Relaxed structures from a DFT study of gaseous AlOF; name: fluorooxoaluminium

They can include metastable forms and fragments. An ion may have rearranged or come apart. Learned potentials proposed many of the starting structures.

The neutral form of AlOF (1 Al, 1 F and 1 O atoms, singlet), relaxed in ωB97X-D3(BJ):
3
pbc="F F F"
Al -0.012 0.004 0.007
O -1.321 0.427 0.808
F 1.333 -0.431 -0.815

The cation of AlOF (1 Al, 1 F and 1 O atoms, charge +1, doublet), relaxed in ωB97X-D3(BJ):
3
pbc="F F F"
Al 0.03 -0.01 -0.018
O -1.361 0.452 0.847
F 1.332 -0.443 -0.829

The anion of AlOF (1 Al, 1 F and 1 O atoms, charge -1, doublet), relaxed in ωB97X-D3(BJ):
3
pbc="F F F"
Al -0.028 0.407 -0.225
O -1.241 0.228 0.861
F 1.269 -0.634 -0.636
